Relaxed structures from a DFT study of the etch step *MoOF2 + *F → MoOF3(g) (the Mo is an adatom, and takes F from the terrace) on Mo(110) with 3.6 F per nm² on its terrace

They can include metastable forms and reference structures, such as a clean host or a free molecule. Learned potentials proposed many of the starting structures, and made any amorphous part.

A slab (6 F, 65 Mo and 1 O atoms), relaxed in r2SCAN+rVV10 with the first 32 atoms held:
72
Lattice="10.8912 0 0 -3.6304 10.2683 0 0 0 22.5" pbc="T T F"
Mo 0.908 1.284 6
Mo 3.63 1.284 6
Mo 6.353 1.284 6
Mo 9.076 1.284 6
Mo 0 3.851 6
Mo 2.723 3.851 6
Mo 5.446 3.851 6
Mo 8.168 3.851 6
Mo -0.908 6.418 6
Mo 1.815 6.418 6
Mo 4.538 6.418 6
Mo 7.261 6.418 6
Mo -1.815 8.985 6
Mo 0.908 8.985 6
Mo 3.63 8.985 6
Mo 6.353 8.985 6
Mo 0 0 8.223
Mo 2.723 0 8.223
Mo 5.446 0 8.223
Mo 8.168 0 8.223
Mo -0.908 2.567 8.223
Mo 1.815 2.567 8.223
Mo 4.538 2.567 8.223
Mo 7.261 2.567 8.223
Mo -1.815 5.134 8.223
Mo 0.908 5.134 8.223
Mo 3.63 5.134 8.223
Mo 6.353 5.134 8.223
Mo -2.723 7.701 8.223
Mo 0 7.701 8.223
Mo 2.723 7.701 8.223
Mo 5.446 7.701 8.223
Mo -0.004 3.85 10.421
Mo 5.43 3.862 10.434
Mo -0.932 6.383 10.436
Mo 4.532 6.425 10.445
Mo -1.833 8.995 10.424
Mo 0.936 9.02 10.438
Mo 3.64 9.001 10.405
Mo 0.892 1.291 10.465
Mo 3.621 1.293 10.49
Mo 6.343 1.296 10.465
Mo 9.079 1.289 10.472
Mo 8.156 3.848 10.474
Mo 2.705 3.867 10.504
Mo 1.792 6.424 10.465
Mo 7.258 6.419 10.459
Mo 6.354 8.995 10.458
Mo 5.4 7.737 12.538
Mo 2.63 0.03 12.648
Mo 8.079 0.019 12.618
Mo -0.915 2.607 12.625
Mo 7.145 2.604 12.557
Mo 1.697 2.663 12.619
Mo -1.79 5.059 12.571
Mo 6.278 5.179 12.632
Mo -0.122 7.782 12.563
Mo -3.542 10.197 12.617
Mo 1.877 10.217 12.626
Mo 4.572 2.579 12.669
Mo 0.811 5.129 12.733
Mo 3.734 5.097 12.669
Mo 2.736 7.738 12.652
Mo 8.076 7.753 12.662
O 2.394 6.085 13.883
F 4.168 0.84 14.036
F 9.655 0.867 14.019
F 3.212 3.339 14.114
F 7.888 5.996 14.055
Mo 0.966 7.384 14.616
F 0.257 5.486 14.854
F 0.538 8.708 15.855

A slab (6 F, 65 Mo and 1 O atoms), relaxed in r2SCAN+rVV10 with the first 32 atoms held:
72
Lattice="10.8912 0 0 -3.6304 10.2683 0 0 0 22.5" pbc="T T F"
Mo 0.908 1.284 6
Mo 3.63 1.284 6
Mo 6.353 1.284 6
Mo 9.076 1.284 6
Mo 0 3.851 6
Mo 2.723 3.851 6
Mo 5.446 3.851 6
Mo 8.168 3.851 6
Mo -0.908 6.418 6
Mo 1.815 6.418 6
Mo 4.538 6.418 6
Mo 7.261 6.418 6
Mo -1.815 8.985 6
Mo 0.908 8.985 6
Mo 3.63 8.985 6
Mo 6.353 8.985 6
Mo 0 0 8.223
Mo 2.723 0 8.223
Mo 5.446 0 8.223
Mo 8.168 0 8.223
Mo -0.908 2.567 8.223
Mo 1.815 2.567 8.223
Mo 4.538 2.567 8.223
Mo 7.261 2.567 8.223
Mo -1.815 5.134 8.223
Mo 0.908 5.134 8.223
Mo 3.63 5.134 8.223
Mo 6.353 5.134 8.223
Mo -2.723 7.701 8.223
Mo 0 7.701 8.223
Mo 2.723 7.701 8.223
Mo 5.446 7.701 8.223
Mo 2.716 3.826 10.433
Mo 5.413 3.831 10.416
Mo -0.897 6.409 10.447
Mo 7.267 6.455 10.42
Mo 0.91 8.988 10.434
Mo 0.926 1.266 10.469
Mo 3.641 1.273 10.473
Mo 6.365 1.282 10.454
Mo 9.075 1.283 10.459
Mo 8.185 3.84 10.474
Mo 0.001 3.852 10.46
Mo 1.838 6.401 10.464
Mo 4.565 6.412 10.467
Mo -1.803 8.979 10.476
Mo 3.665 8.961 10.475
Mo 6.365 8.988 10.458
Mo 10.87 0.019 12.576
Mo 4.62 2.536 12.629
Mo 1.79 2.589 12.579
Mo 7.173 2.568 12.605
Mo 0.944 5.075 12.608
Mo 6.433 5.092 12.578
Mo -1.837 5.222 12.604
Mo -2.652 7.629 12.585
Mo 0.088 7.7 12.554
Mo 2.679 7.735 12.622
Mo 1.851 10.206 12.551
Mo 4.621 10.248 12.626
Mo -0.76 2.48 12.684
Mo 3.607 5.108 12.651
Mo -0.776 10.215 12.69
Mo 5.451 7.779 12.756
O 3.925 6.749 13.915
F -2.413 9.423 14.047
F 2.965 1.693 14.091
F 8.478 1.801 14.071
F -0.712 4.232 14.087
Mo 5.365 5.492 14.645
F 6.063 7.413 14.832
F 5.723 4.145 15.882

A slab (6 F, 65 Mo and 1 O atoms), relaxed in r2SCAN+rVV10 with the first 32 atoms held:
72
Lattice="10.8912 0 0 -3.6304 10.2683 0 0 0 22.5" pbc="T T F"
Mo 0.908 1.284 6
Mo 3.63 1.284 6
Mo 6.353 1.284 6
Mo 9.076 1.284 6
Mo 0 3.851 6
Mo 2.723 3.851 6
Mo 5.446 3.851 6
Mo 8.168 3.851 6
Mo -0.908 6.418 6
Mo 1.815 6.418 6
Mo 4.538 6.418 6
Mo 7.261 6.418 6
Mo -1.815 8.985 6
Mo 0.908 8.985 6
Mo 3.63 8.985 6
Mo 6.353 8.985 6
Mo 0 0 8.223
Mo 2.723 0 8.223
Mo 5.446 0 8.223
Mo 8.168 0 8.223
Mo -0.908 2.567 8.223
Mo 1.815 2.567 8.223
Mo 4.538 2.567 8.223
Mo 7.261 2.567 8.223
Mo -1.815 5.134 8.223
Mo 0.908 5.134 8.223
Mo 3.63 5.134 8.223
Mo 6.353 5.134 8.223
Mo -2.723 7.701 8.223
Mo 0 7.701 8.223
Mo 2.723 7.701 8.223
Mo 5.446 7.701 8.223
Mo -0.011 3.847 10.423
Mo -0.927 6.382 10.449
Mo 4.524 6.424 10.445
Mo -1.83 8.996 10.437
Mo 0.933 9.019 10.445
Mo 3.638 9.006 10.406
Mo 0.899 1.282 10.454
Mo 3.621 1.288 10.47
Mo 6.336 1.302 10.486
Mo 9.085 1.285 10.46
Mo 2.7 3.867 10.462
Mo 5.43 3.859 10.462
Mo 8.146 3.855 10.487
Mo 1.784 6.426 10.466
Mo 7.254 6.423 10.465
Mo 6.354 8.993 10.454
Mo 1.767 2.612 12.546
Mo 5.408 7.719 12.539
Mo 8.078 0.016 12.626
Mo 7.243 2.558 12.559
Mo 9.931 2.624 12.616
Mo -1.764 5.069 12.575
Mo 3.655 5.122 12.599
Mo -0.127 7.789 12.57
Mo -3.527 10.197 12.616
Mo 1.886 10.224 12.627
Mo 2.639 0.076 12.66
Mo 4.413 2.621 12.677
Mo 6.236 5.22 12.669
Mo 8.07 7.744 12.666
Mo 2.739 7.758 12.669
Mo 0.855 5.081 12.774
O 2.387 6.104 13.9
F 9.665 0.86 14.012
F 4.299 0.874 14.088
F 6.075 3.415 14.091
F 7.909 5.935 14.074
Mo 0.944 7.391 14.621
F 0.248 5.485 14.856
F 0.526 8.717 15.86

A slab (3 F and 64 Mo atoms), relaxed in r2SCAN+rVV10 with the first 32 atoms held:
67
Lattice="10.8912 0 0 -3.6304 10.2683 0 0 0 22.5" pbc="T T F"
Mo 0.908 1.284 6
Mo 3.63 1.284 6
Mo 6.353 1.284 6
Mo 9.076 1.284 6
Mo 0 3.851 6
Mo 2.723 3.851 6
Mo 5.446 3.851 6
Mo 8.168 3.851 6
Mo -0.908 6.418 6
Mo 1.815 6.418 6
Mo 4.538 6.418 6
Mo 7.261 6.418 6
Mo -1.815 8.985 6
Mo 0.908 8.985 6
Mo 3.63 8.985 6
Mo 6.353 8.985 6
Mo 0 0 8.223
Mo 2.723 0 8.223
Mo 5.446 0 8.223
Mo 8.168 0 8.223
Mo -0.908 2.567 8.223
Mo 1.815 2.567 8.223
Mo 4.538 2.567 8.223
Mo 7.261 2.567 8.223
Mo -1.815 5.134 8.223
Mo 0.908 5.134 8.223
Mo 3.63 5.134 8.223
Mo 6.353 5.134 8.223
Mo -2.723 7.701 8.223
Mo 0 7.701 8.223
Mo 2.723 7.701 8.223
Mo 5.446 7.701 8.223
Mo 9.097 1.282 10.447
Mo 0.009 3.831 10.447
Mo 2.73 3.845 10.45
Mo 1.81 6.411 10.443
Mo 4.528 6.425 10.445
Mo 3.635 8.993 10.444
Mo 6.361 8.98 10.449
Mo 0.913 1.28 10.464
Mo 3.627 1.288 10.455
Mo 6.35 1.298 10.462
Mo 5.435 3.856 10.473
Mo 8.15 3.863 10.467
Mo -0.921 6.416 10.462
Mo 7.252 6.426 10.473
Mo -1.82 8.986 10.455
Mo 0.905 8.986 10.452
Mo 8.129 0.018 12.572
Mo 1.893 2.543 12.613
Mo 7.351 2.493 12.604
Mo 4.47 2.599 12.63
Mo 9.897 2.629 12.618
Mo -1.714 5.073 12.604
Mo 0.877 5.165 12.572
Mo 3.591 5.182 12.577
Mo 6.243 5.212 12.647
Mo 0.008 7.709 12.574
Mo 2.727 7.698 12.588
Mo 5.388 7.722 12.576
Mo 8.113 7.755 12.631
Mo -3.581 10.202 12.614
Mo -0.837 10.218 12.586
Mo 1.81 10.259 12.574
F 0.292 1.718 14.039
F 6.094 3.403 14.049
F 7.9 5.954 14.049

A molecule (3 F, 1 Mo and 1 O atoms, net moment 1 μB), relaxed in r2SCAN+rVV10:
5
pbc="F F F"
Mo -0.001 -0.076 0.158
O 1.074 -1.235 0.665
F -1.317 0.614 1.268
F -0.729 -0.605 -1.469
F 0.973 1.302 -0.622

A slab (6 F, 65 Mo and 1 O atoms), relaxed in r2SCAN+rVV10 with the first 32 atoms held:
72
Lattice="10.8912 0 0 -3.6304 10.2683 0 0 0 22.5" pbc="T T F"
Mo 0.908 1.284 6
Mo 3.63 1.284 6
Mo 6.353 1.284 6
Mo 9.076 1.284 6
Mo 0 3.851 6
Mo 2.723 3.851 6
Mo 5.446 3.851 6
Mo 8.168 3.851 6
Mo -0.908 6.418 6
Mo 1.815 6.418 6
Mo 4.538 6.418 6
Mo 7.261 6.418 6
Mo -1.815 8.985 6
Mo 0.908 8.985 6
Mo 3.63 8.985 6
Mo 6.353 8.985 6
Mo 0 0 8.223
Mo 2.723 0 8.223
Mo 5.446 0 8.223
Mo 8.168 0 8.223
Mo -0.908 2.567 8.223
Mo 1.815 2.567 8.223
Mo 4.538 2.567 8.223
Mo 7.261 2.567 8.223
Mo -1.815 5.134 8.223
Mo 0.908 5.134 8.223
Mo 3.63 5.134 8.223
Mo 6.353 5.134 8.223
Mo -2.723 7.701 8.223
Mo 0 7.701 8.223
Mo 2.723 7.701 8.223
Mo 5.446 7.701 8.223
Mo 2.712 3.839 10.419
Mo 8.146 3.866 10.431
Mo 1.796 6.38 10.446
Mo 0.898 8.992 10.427
Mo 3.659 9.016 10.447
Mo 6.36 8.999 10.418
Mo 0.908 1.284 10.475
Mo 3.626 1.279 10.455
Mo 6.353 1.282 10.465
Mo 9.067 1.299 10.475
Mo -0.018 3.854 10.475
Mo 5.427 3.87 10.474
Mo -0.906 6.419 10.465
Mo 4.515 6.433 10.472
Mo 7.236 6.429 10.474
Mo -1.812 8.99 10.456
Mo 9.901 2.625 12.546
Mo 10.838 0.033 12.609
Mo 1.767 2.606 12.609
Mo 4.472 2.584 12.553
Mo 7.199 2.618 12.638
Mo 0.945 5.062 12.592
Mo 6.441 5.072 12.639
Mo 9.007 5.174 12.638
Mo 2.622 7.772 12.578
Mo 8.13 7.758 12.553
Mo -0.795 10.189 12.619
Mo 4.618 10.257 12.593
Mo 5.376 0.066 12.658
Mo 3.563 5.059 12.701
Mo -0.085 7.744 12.657
Mo 5.496 7.789 12.699
O 5.106 6.014 13.877
F 1.512 0.857 14.018
F 6.967 0.846 14.068
F -0.291 5.985 14.066
Mo 3.568 7.11 14.656
F 2.817 5.263 14.838
F 5.068 8.427 14.834
F 2.491 7.886 15.976

A slab (6 F, 65 Mo and 1 O atoms), relaxed in r2SCAN+rVV10 with the first 32 atoms held:
72
Lattice="10.8912 0 0 -3.6304 10.2683 0 0 0 22.5" pbc="T T F"
Mo 0.908 1.284 6
Mo 3.63 1.284 6
Mo 6.353 1.284 6
Mo 9.076 1.284 6
Mo 0 3.851 6
Mo 2.723 3.851 6
Mo 5.446 3.851 6
Mo 8.168 3.851 6
Mo -0.908 6.418 6
Mo 1.815 6.418 6
Mo 4.538 6.418 6
Mo 7.261 6.418 6
Mo -1.815 8.985 6
Mo 0.908 8.985 6
Mo 3.63 8.985 6
Mo 6.353 8.985 6
Mo 0 0 8.223
Mo 2.723 0 8.223
Mo 5.446 0 8.223
Mo 8.168 0 8.223
Mo -0.908 2.567 8.223
Mo 1.815 2.567 8.223
Mo 4.538 2.567 8.223
Mo 7.261 2.567 8.223
Mo -1.815 5.134 8.223
Mo 0.908 5.134 8.223
Mo 3.63 5.134 8.223
Mo 6.353 5.134 8.223
Mo -2.723 7.701 8.223
Mo 0 7.701 8.223
Mo 2.723 7.701 8.223
Mo 5.446 7.701 8.223
Mo 3.646 1.277 10.447
Mo 2.713 3.828 10.439
Mo -0.922 6.419 10.446
Mo 1.8 6.381 10.429
Mo 0.903 8.991 10.443
Mo 3.662 9.014 10.443
Mo 6.386 8.988 10.442
Mo 0.916 1.266 10.46
Mo 6.346 1.286 10.475
Mo 9.061 1.31 10.477
Mo -0.025 3.845 10.478
Mo 5.425 3.866 10.463
Mo 8.162 3.856 10.459
Mo 4.515 6.429 10.468
Mo 7.249 6.426 10.471
Mo -1.804 8.976 10.462
Mo 0.894 5.162 12.546
Mo 10.818 0.063 12.589
Mo -0.803 2.515 12.609
Mo 1.795 2.589 12.555
Mo 4.485 2.583 12.575
Mo 6.356 5.105 12.605
Mo 8.991 5.181 12.636
Mo -2.626 7.66 12.62
Mo 0.025 7.669 12.613
Mo 2.629 7.739 12.585
Mo -0.827 10.236 12.618
Mo 4.616 10.222 12.578
Mo 5.366 0.052 12.656
Mo 7.16 2.663 12.664
Mo 3.595 5.05 12.723
Mo 5.461 7.764 12.673
O 5.106 6.015 13.933
F 6.985 0.847 14.042
F -2.464 9.413 14.047
F 8.815 3.366 14.07
Mo 3.584 7.135 14.669
F 2.812 5.286 14.829
F 5.093 8.469 14.792
F 2.565 7.971 15.999

A slab (6 F, 65 Mo and 1 O atoms), relaxed in r2SCAN+rVV10 with the first 32 atoms held:
72
Lattice="10.8912 0 0 -3.6304 10.2683 0 0 0 22.5" pbc="T T F"
Mo 0.908 1.284 6
Mo 3.63 1.284 6
Mo 6.353 1.284 6
Mo 9.076 1.284 6
Mo 0 3.851 6
Mo 2.723 3.851 6
Mo 5.446 3.851 6
Mo 8.168 3.851 6
Mo -0.908 6.418 6
Mo 1.815 6.418 6
Mo 4.538 6.418 6
Mo 7.261 6.418 6
Mo -1.815 8.985 6
Mo 0.908 8.985 6
Mo 3.63 8.985 6
Mo 6.353 8.985 6
Mo 0 0 8.223
Mo 2.723 0 8.223
Mo 5.446 0 8.223
Mo 8.168 0 8.223
Mo -0.908 2.567 8.223
Mo 1.815 2.567 8.223
Mo 4.538 2.567 8.223
Mo 7.261 2.567 8.223
Mo -1.815 5.134 8.223
Mo 0.908 5.134 8.223
Mo 3.63 5.134 8.223
Mo 6.353 5.134 8.223
Mo -2.723 7.701 8.223
Mo 0 7.701 8.223
Mo 2.723 7.701 8.223
Mo 5.446 7.701 8.223
Mo 3.625 1.237 10.434
Mo 0.009 3.831 10.436
Mo 2.72 3.849 10.443
Mo 5.485 3.865 10.431
Mo 8.183 3.858 10.442
Mo 0.914 8.962 10.45
Mo 0.912 1.273 10.463
Mo 6.336 1.299 10.463
Mo 9.045 1.297 10.455
Mo -0.891 6.409 10.461
Mo 1.824 6.414 10.458
Mo 4.549 6.419 10.458
Mo 7.27 6.421 10.484
Mo -1.818 8.976 10.473
Mo 3.615 9.004 10.46
Mo 6.37 8.972 10.466
Mo -1.762 5.097 12.544
Mo 10.801 0.072 12.602
Mo -0.848 2.553 12.589
Mo 1.78 2.622 12.59
Mo 4.481 2.608 12.597
Mo 0.962 5.104 12.634
Mo 3.669 5.105 12.58
Mo 6.382 5.115 12.613
Mo 2.793 7.618 12.626
Mo -0.029 7.687 12.575
Mo 5.332 7.762 12.614
Mo -0.861 10.231 12.602
Mo 4.623 10.216 12.628
Mo 7.323 2.647 12.689
Mo -2.595 7.612 12.665
Mo 1.751 10.218 12.666
O 6.964 0.862 13.898
F 6.642 6.911 14.046
F -2.493 9.412 14.049
F 1.225 6.86 14.082
Mo 5.423 1.924 14.667
F 4.668 0.06 14.814
F 6.903 3.282 14.822
F 4.368 2.641 16.037
